Relaxed structures: Pm-3m RuAl(100) on Fm-3m Ag(100)

1 cell of RuAl(100) on 1 of Ag(100), with [001] along [011]; the film is strained by −3.1% and −3.1% in the plane and +3.4% along its normal. The learned potential PET-MAD placed the film on the substrate, for up to three pairs of terminations. DFT then relaxed up to 6 Å on each side of the interface, with the rest of the substrate held and the rest of the film rigid, and the same atoms of each slab alone.

The interface (6 Ag, 4 Al and 4 Ru atoms), relaxed in r2SCAN+rVV10:
14
Lattice="2.8869 0 0 0 2.8869 0 0 0 35.84" pbc="T T F"
Ag 1.441 1.445 6.639
Ag 2.885 0 8.647
Ag 1.444 1.445 10.692
Ag 0.001 2.885 12.729
Ag 1.445 1.441 14.756
Ag 0.002 2.882 16.763
Ru 1.445 1.438 18.735
Al 0.002 2.881 20.223
Ru 1.445 1.437 21.758
Al 0.002 2.881 23.287
Ru 1.445 1.437 24.812
Al 0.002 2.88 26.316
Ru 1.445 1.436 27.868
Al 0.002 2.882 29.221

The strained slab of Pm-3m RuAl(100) alone (4 Al and 4 Ru atoms), relaxed in r2SCAN+rVV10:
8
Lattice="2.8869 0 0 0 2.8869 0 0 0 24" pbc="T T F"
Ru 1.446 1.437 6.78
Al 0.002 2.88 8.252
Ru 1.445 1.436 9.77
Al 0.001 2.879 11.295
Ru 1.443 1.435 12.811
Al 0.001 2.879 14.314
Ru 1.444 1.434 15.867
Al 0.001 2.881 17.22

The interface (6 Ag, 4 Al and 4 Ru atoms), relaxed in r2SCAN+rVV10:
14
Lattice="2.8869 0 0 0 2.8869 0 0 0 35.84" pbc="T T F"
Ag 1.441 1.445 6.687
Ag 2.885 0 8.694
Ag 1.444 1.445 10.74
Ag 0 2.886 12.778
Ag 1.443 1.44 14.815
Ag 2.886 2.88 16.863
Al 1.442 1.435 18.719
Ru 2.885 2.878 20.138
Al 1.442 1.434 21.676
Ru 2.885 2.877 23.222
Al 1.442 1.433 24.743
Ru 2.886 2.877 26.267
Al 1.443 1.434 27.785
Ru 0 2.877 29.257

The strained slab of Pm-3m RuAl(100) alone (4 Al and 4 Ru atoms), relaxed in r2SCAN+rVV10:
8
Lattice="2.8869 0 0 0 2.8869 0 0 0 24" pbc="T T F"
Al 1.439 1.428 6.775
Ru 2.882 2.872 8.082
Al 1.438 1.428 9.656
Ru 2.882 2.872 11.187
Al 1.438 1.428 12.706
Ru 2.883 2.872 14.231
Al 1.44 1.429 15.749
Ru 2.884 2.872 17.22
